Relaxed structures from a DFT study of atomic F adsorbed on amorphous InGaZnO4 with 6.9 OH per nm²

They can include metastable forms and reference structures, such as a clean host or a free molecule. Learned potentials proposed many of the starting structures, and made any amorphous part.

A slab (FGa12H14In12O55Zn12, net moment 1 μB), relaxed in r2SCAN+rVV10 with the first 49 atoms held:
106
Lattice="10.829 0 0 0.3179 10.7511 0 0 0 29" pbc="T T F"
H 6.159 1.301 5.038
H 9.985 6.903 5
O 6.706 1.677 5.732
H 1.831 8.44 5.737
O 10.09 6.826 5.95
H 6.772 5.285 6.134
O 8.868 9.608 6.05
O 2.513 8.651 6.381
H 3.297 10.146 6.561
Zn 3.717 7.121 6.902
Zn 6.086 3.032 7.03
O 6.423 4.947 6.963
O 2.601 5.678 7.016
In 7.698 0.346 7.124
Zn 0.766 6.134 7.088
Ga 9.493 8.29 7.071
O 3.888 10.652 7.162
O 5.386 7.717 7.442
O 4.489 2.702 8.114
O 0.259 7.92 8.051
O 1.716 3.176 8.243
Zn 1.709 9.127 8.236
Ga 4.83 9.322 8.173
O 7.258 2.042 8.269
In 2.622 1.39 8.402
H 9.552 5.044 8.396
O 10.501 5.272 8.447
O 8.415 7.617 8.45
O 6.345 10.305 8.376
In 3.377 4.463 8.578
In 6.727 6.307 8.645
O 9.246 10.389 8.787
O 0.994 0.127 8.881
O 3.435 8.629 9.243
In 5.629 1.426 9.6
O 8.09 4.944 9.619
O 4.987 5.459 9.582
Ga 10.218 0.599 9.681
O 9.913 2.411 9.734
Zn 8.079 2.971 9.749
In 10.23 7.105 9.838
In 7.68 9.351 9.783
In 0.573 3.853 9.89
O 3.678 0.929 10.12
O 2.184 5.177 10.183
Zn 4.381 7.154 10.381
O 6.287 7.765 10.385
O 6.467 2.804 10.964
Zn 2.419 8.977 10.968
O 0.583 8.495 10.876
O 6.625 0.108 10.969
O 1.571 2.316 11.153
O 10.391 5.471 11.174
Zn 5.689 4.585 11.28
O 8.799 8.302 11.386
O 9.971 0.32 11.506
Ga 8.688 4.941 11.62
Ga 3.012 1.146 11.868
O 3.292 7.322 11.895
Ga 7.148 7.558 12.098
Ga 10.274 9.311 12.07
O 8.765 3.15 12.234
O 7.108 5.733 12.157
In 2.335 5.423 12.271
In 10.622 2.185 12.376
O 3.054 10.087 12.362
In 6.669 1.362 12.569
O 4.248 4.564 12.63
O 4.502 1.629 12.886
O 5.997 8.595 13.084
Zn 4.121 8.533 13.184
O 1.602 1.363 13.284
O 0.957 4.064 13.381
Ga 4.753 3.237 13.774
O 9.137 5.155 13.832
O 1.329 6.597 13.799
O 10.844 9.597 13.797
O 7.526 0.098 14.023
O 6.598 2.972 14.01
Zn 1.923 10.269 14.076
Ga 8.425 3.408 14.222
O 8.329 7.949 14.218
H 1.853 7.261 14.296
O 9.872 2.127 14.433
Ga 7.04 9.26 14.456
Ga 10.935 5.38 14.555
Zn 9.305 0.329 14.72
O 2.906 8.654 14.721
In 1.384 2.611 14.978
Zn 10.161 8.357 15.148
O 3.512 3.176 15.201
Ga 8.322 6.263 15.158
H 3.381 8.777 15.551
O 1.474 0.641 15.777
O 10.076 6.588 15.787
H 3.675 3.824 15.895
O 6.7 6.138 15.899
O 5.998 9.145 15.938
F 8.455 3.988 15.982
O 0.671 4.251 16.059
H 6.351 7.026 16.066
H 0.715 0.316 16.288
O 10.045 9.992 16.287
H 6.045 9.909 16.516
H 10.723 4.146 16.626
H 9.479 9.987 17.063

A slab (FGa12H14In12O55Zn12, net moment 1 μB), relaxed in r2SCAN+rVV10 with the first 49 atoms held:
106
Lattice="10.829 0 0 0.3179 10.7511 0 0 0 29" pbc="T T F"
H 6.159 1.301 5.038
H 9.985 6.903 5
O 6.706 1.677 5.732
H 1.831 8.44 5.737
O 10.09 6.826 5.95
H 6.772 5.285 6.134
O 8.868 9.608 6.05
O 2.513 8.651 6.381
H 3.297 10.146 6.561
Zn 3.717 7.121 6.902
Zn 6.086 3.032 7.03
O 6.423 4.947 6.963
O 2.601 5.678 7.016
In 7.698 0.346 7.124
Zn 0.766 6.134 7.088
Ga 9.493 8.29 7.071
O 3.888 10.652 7.162
O 5.386 7.717 7.442
O 4.489 2.702 8.114
O 0.259 7.92 8.051
O 1.716 3.176 8.243
Zn 1.709 9.127 8.236
Ga 4.83 9.322 8.173
O 7.258 2.042 8.269
In 2.622 1.39 8.402
H 9.552 5.044 8.396
O 10.501 5.272 8.447
O 8.415 7.617 8.45
O 6.345 10.305 8.376
In 3.377 4.463 8.578
In 6.727 6.307 8.645
O 9.246 10.389 8.787
O 0.994 0.127 8.881
O 3.435 8.629 9.243
In 5.629 1.426 9.6
O 8.09 4.944 9.619
O 4.987 5.459 9.582
Ga 10.218 0.599 9.681
O 9.913 2.411 9.734
Zn 8.079 2.971 9.749
In 10.23 7.105 9.838
In 7.68 9.351 9.783
In 0.573 3.853 9.89
O 3.678 0.929 10.12
O 2.184 5.177 10.183
Zn 4.381 7.154 10.381
O 6.287 7.765 10.385
O 6.467 2.804 10.964
Zn 2.419 8.977 10.968
O 6.637 0.123 10.94
O 0.588 8.487 10.903
O 1.551 2.358 11.167
O 10.395 5.513 11.202
Zn 5.692 4.584 11.271
O 8.815 8.316 11.334
Ga 8.649 5.015 11.433
O 9.989 0.322 11.515
Ga 2.944 1.176 11.839
O 3.29 7.345 11.897
Ga 10.265 9.301 12.098
O 8.848 3.303 12.155
O 7.126 5.715 12.161
Ga 7.153 7.588 12.187
In 2.309 5.462 12.271
In 10.624 2.182 12.398
O 2.98 10.134 12.354
In 6.505 1.193 12.628
O 4.24 4.601 12.616
O 4.423 1.652 12.897
O 5.956 8.765 13.01
Zn 4.11 8.592 13.187
O 1.569 1.394 13.327
O 0.916 4.092 13.459
Ga 4.745 3.27 13.736
O 1.359 6.579 13.835
O 8.109 7.744 13.897
O 10.773 9.626 13.85
O 6.577 2.915 14.007
Ga 8.357 3.367 13.974
O 7.427 0.027 14.095
Zn 1.9 10.328 14.107
H 1.835 7.316 14.277
O 9.717 2.132 14.403
O 9.095 4.947 14.446
Ga 6.989 9.144 14.585
Ga 10.955 5.43 14.672
O 2.846 8.705 14.704
Zn 9.192 0.326 14.756
In 1.489 2.686 14.997
O 3.59 3.256 15.221
Ga 8.351 6.481 15.22
Zn 10.25 8.617 15.483
H 3.444 8.834 15.458
O 5.549 8.936 15.727
O 1.576 0.749 15.803
H 3.702 4.005 15.818
O 10.137 6.79 15.773
O 0.873 4.364 16.124
F 8.242 8.941 16.136
O 6.902 6.032 16.173
H 6.323 6.803 16.245
H 0.762 0.439 16.266
O 10.416 10.376 16.397
H 5.796 9.221 16.612
H 0.352 4.363 16.932
H 9.818 10.342 17.15

A slab (FGa12H14In12O55Zn12, net moment 1 μB), relaxed in r2SCAN+rVV10 with the first 49 atoms held:
106
Lattice="10.829 0 0 0.3179 10.7511 0 0 0 29" pbc="T T F"
H 6.159 1.301 5.038
H 9.985 6.903 5
O 6.706 1.677 5.732
H 1.831 8.44 5.737
O 10.09 6.826 5.95
H 6.772 5.285 6.134
O 8.868 9.608 6.05
O 2.513 8.651 6.381
H 3.297 10.146 6.561
Zn 3.717 7.121 6.902
Zn 6.086 3.032 7.03
O 6.423 4.947 6.963
O 2.601 5.678 7.016
In 7.698 0.346 7.124
Zn 0.766 6.134 7.088
Ga 9.493 8.29 7.071
O 3.888 10.652 7.162
O 5.386 7.717 7.442
O 4.489 2.702 8.114
O 0.259 7.92 8.051
O 1.716 3.176 8.243
Zn 1.709 9.127 8.236
Ga 4.83 9.322 8.173
O 7.258 2.042 8.269
In 2.622 1.39 8.402
H 9.552 5.044 8.396
O 10.501 5.272 8.447
O 8.415 7.617 8.45
O 6.345 10.305 8.376
In 3.377 4.463 8.578
In 6.727 6.307 8.645
O 9.246 10.389 8.787
O 0.994 0.127 8.881
O 3.435 8.629 9.243
In 5.629 1.426 9.6
O 8.09 4.944 9.619
O 4.987 5.459 9.582
Ga 10.218 0.599 9.681
O 9.913 2.411 9.734
Zn 8.079 2.971 9.749
In 10.23 7.105 9.838
In 7.68 9.351 9.783
In 0.573 3.853 9.89
O 3.678 0.929 10.12
O 2.184 5.177 10.183
Zn 4.381 7.154 10.381
O 6.287 7.765 10.385
O 6.467 2.804 10.964
Zn 2.419 8.977 10.968
O 0.576 8.515 10.87
O 6.483 0.042 10.971
O 1.526 2.366 11.131
O 10.416 5.511 11.202
Zn 5.7 4.563 11.276
O 8.809 8.291 11.349
Ga 8.69 4.965 11.431
O 10.011 0.333 11.501
Ga 2.907 1.223 11.812
O 3.284 7.374 11.894
Ga 7.211 7.515 12.145
Ga 10.245 9.333 12.077
O 8.884 3.266 12.152
O 7.198 5.678 12.201
In 2.33 5.455 12.27
O 3.066 10.13 12.341
In 10.671 2.168 12.404
In 6.354 1.047 12.731
O 4.375 1.834 12.742
O 4.301 4.719 12.677
O 6.013 8.347 13.226
Zn 4.172 8.607 13.169
O 1.606 1.32 13.351
O 0.949 4.027 13.478
O 8.126 10.594 13.645
Ga 4.755 3.316 13.742
O 1.337 6.531 13.828
O 10.936 9.572 13.767
O 6.57 2.831 14.033
Ga 8.353 3.276 13.952
O 8.387 7.834 14.106
Zn 1.96 10.284 14.097
H 1.833 7.253 14.268
O 9.774 2.106 14.423
O 9.082 4.863 14.446
F 5.622 10.613 14.389
Ga 7.081 9.271 14.461
Zn 9.337 0.279 14.694
Ga 10.972 5.32 14.697
O 2.898 8.667 14.698
In 1.478 2.581 15.021
Zn 10.231 8.377 15.106
O 3.581 3.197 15.215
Ga 8.385 6.378 15.265
H 3.292 8.778 15.569
O 1.436 0.626 15.846
O 10.194 6.647 15.83
H 3.68 3.902 15.865
O 0.9 4.254 16.152
O 6.952 6.064 16.279
O 7.078 9.082 16.291
O 9.923 9.957 16.281
H 0.682 0.332 16.38
H 6.647 6.932 16.577
H 6.457 9.708 16.674
H 9.081 9.8 16.736
H 0.373 4.265 16.957
